Relaxed crystal structures

LaNbS3 (Pnma), relaxed in r2SCAN+rVV10:
{"group": "Pnma", "cell": {"a": 7.287, "b": 9.37, "c": 6.312}, "sites": [["La", "4c", 0.1008, 0.25, 0.9527], ["Nb", "4b", 0, 0, 0.5], ["S", "4c", 0.4777, 0.25, 0.1051], ["S", "8d", 0.3109, 0.052, 0.6696]]}

Nb4SiS8 (F-43m), relaxed in r2SCAN+rVV10:
{"group": "F-43m", "cell": {"a": 9.928}, "sites": [["Si", "4a", 0, 0, 0], ["Nb", "16e", 0.604, 0.604, 0.604], ["S", "16e", 0.3661, 0.3661, 0.3661], ["S", "16e", 0.8732, 0.8732, 0.8732]]}

Nb2VS4 (Pbcn), relaxed in r2SCAN+rVV10:
{"group": "Pbcn", "cell": {"a": 12.433, "b": 6.657, "c": 5.76}, "sites": [["V", "4c", 0, 0.1253, 0.25], ["Nb", "8d", 0.2514, 0.1243, 0.2543], ["S", "8d", 0.1206, 0.1299, 0.5894], ["S", "8d", 0.1234, 0.6252, 0.5867]]}

Nb2VS4 (Pmma), relaxed in r2SCAN+rVV10:
{"group": "Pmma", "cell": {"a": 12.787, "b": 3.333, "c": 5.759}, "sites": [["V", "2a", 0, 0, 0], ["Nb", "2e", 0.25, 0, 0.6565], ["Nb", "2f", 0.25, 0.5, 0.1651], ["S", "4i", 0.1258, 0, 0.3277], ["S", "4j", 0.1252, 0.5, 0.8305]]}

Nb2VS4 (Pmma), relaxed in r2SCAN:
{"group": "Pmma", "cell": {"a": 12.502, "b": 3.324, "c": 5.81}, "sites": [["V", "2a", 0, 0, 0], ["Nb", "2e", 0.25, 0, 1.0073], ["Nb", "2f", 0.25, 0.5, 0.4863], ["S", "4i", 0.1223, 0, 0.3307], ["S", "4j", 0.1231, 0.5, 0.8262]]}

Nb2VS4 (Pmma), relaxed in r2SCAN+rVV10:
{"group": "Pmma", "cell": {"a": 12.436, "b": 3.312, "c": 5.79}, "sites": [["V", "2a", 0, 0, 0], ["Nb", "2e", 0.25, 0, 0.0082], ["Nb", "2f", 0.25, 0.5, 0.4869], ["S", "4i", 0.1212, 0, 0.3322], ["S", "4j", 0.1225, 0.5, 0.826]]}

TiNb2S4 (Pmma), relaxed in r2SCAN+rVV10:
{"group": "Pmma", "cell": {"a": 12.73, "b": 3.311, "c": 5.779}, "sites": [["Ti", "2a", 0, 0, 0], ["Nb", "2e", 0.25, 0, 0.002], ["Nb", "2f", 0.25, 0.5, 0.4872], ["S", "4i", 0.1244, 0, 0.3288], ["S", "4j", 0.1254, 0.5, 0.8252]]}

Nb3S4 (Pmma), relaxed in r2SCAN:
{"group": "Pmma", "cell": {"a": 12.912, "b": 3.28, "c": 5.861}, "sites": [["Nb", "2a", 0, 0, 0], ["Nb", "2e", 0.25, 0, 0.0073], ["Nb", "2f", 0.25, 0.5, 0.4842], ["S", "4i", 0.1254, 0, 0.3287], ["S", "4j", 0.1263, 0.5, 0.8205]]}

Nb5VS8 (Pmna), relaxed in r2SCAN:
{"group": "Pmna", "cell": {"a": 6.626, "b": 5.835, "c": 12.72}, "sites": [["V", "2a", 0, 0, 0], ["Nb", "2b", 0.5, 0, 0], ["Nb", "4h", 0, 0.0068, 0.2516], ["Nb", "4g", 0.25, 0.485, 0.25], ["S", "4h", 0, 0.3264, 0.1242], ["S", "4h", 0, 0.3337, 0.3758], ["S", "8i", 0.246, 0.8235, 0.1251]]}

Nb2VS4 (Pbcm), relaxed in r2SCAN+rVV10:
{"group": "Pbcm", "cell": {"a": 6.662, "b": 5.752, "c": 12.441}, "sites": [["V", "4c", 0.1243, 0.25, 0], ["Nb", "4d", 0.1259, 0.2467, 0.25], ["Nb", "4d", 0.6218, 0.259, 0.25], ["S", "8e", 0.131, 0.5883, 0.1215], ["S", "8e", 0.6247, 0.5871, 0.1224]]}

Nb5VS8 (Pbam), relaxed in r2SCAN:
{"group": "Pbam", "cell": {"a": 12.733, "b": 11.679, "c": 3.304}, "sites": [["V", "2a", 0, 0, 0], ["Nb", "2c", 0, 0.5, 0], ["Nb", "4g", 0.2493, 0.0037, 0], ["Nb", "4h", 0.2499, 0.2427, 0.5], ["S", "4g", 0.1231, 0.1645, 0], ["S", "4g", 0.1254, 0.6655, 0], ["S", "4h", 0.1263, 0.4103, 0.5], ["S", "4h", 0.1238, 0.9132, 0.5]]}

Nb3V3S8 (Pmm2), relaxed in r2SCAN+rVV10:
{"group": "Pmm2", "cell": {"a": 12.334, "b": 3.3, "c": 5.752}, "sites": [["V", "2e", 0.2467, 0, 0], ["Nb", "1a", 0, 0, 0.0075], ["V", "1b", 0, 0.5, 0.4784], ["Nb", "1c", 0.5, 0, 0.9932], ["Nb", "1d", 0.5, 0.5, 0.5134], ["S", "2e", 0.1245, 0, 0.3357], ["S", "2f", 0.1255, 0.5, 0.8165], ["S", "2e", 0.37, 0, 0.6682], ["S", "2f", 0.3708, 0.5, 0.1745]]}

Nb2VS4 (P-31m), relaxed in r2SCAN+rVV10:
{"group": "P-31m", "cell": {"a": 5.761, "c": 12.391}, "sites": [["V", "2c", "1/3", "2/3", 0], ["V", "1b", 0, 0, 0.5], ["Nb", "2e", 0, 0, 0.2507], ["Nb", "4h", "1/3", "2/3", 0.2527], ["S", "6k", 0.3288, 0, 0.1217], ["S", "6k", 0.3359, 0, 0.3788]]}

Nb2VS4 (Pmmn), relaxed in r2SCAN+rVV10:
{"group": "Pmmn", "origin": 2, "cell": {"a": 3.348, "b": 24.257, "c": 5.888}, "sites": [["Nb", "2a", 0.25, 0.25, 0.2787], ["Nb", "2b", 0.25, 0.75, 0.2419], ["V", "4e", 0.25, 0.1213, 0.271], ["Nb", "4e", 0.25, 0.996, 0.1922], ["S", "4e", 0.25, 0.1845, 0.6002], ["S", "4e", 0.25, 0.814, 0.8995], ["S", "4e", 0.25, 0.0722, 0.9157], ["S", "4e", 0.25, 0.9423, 0.5796]]}
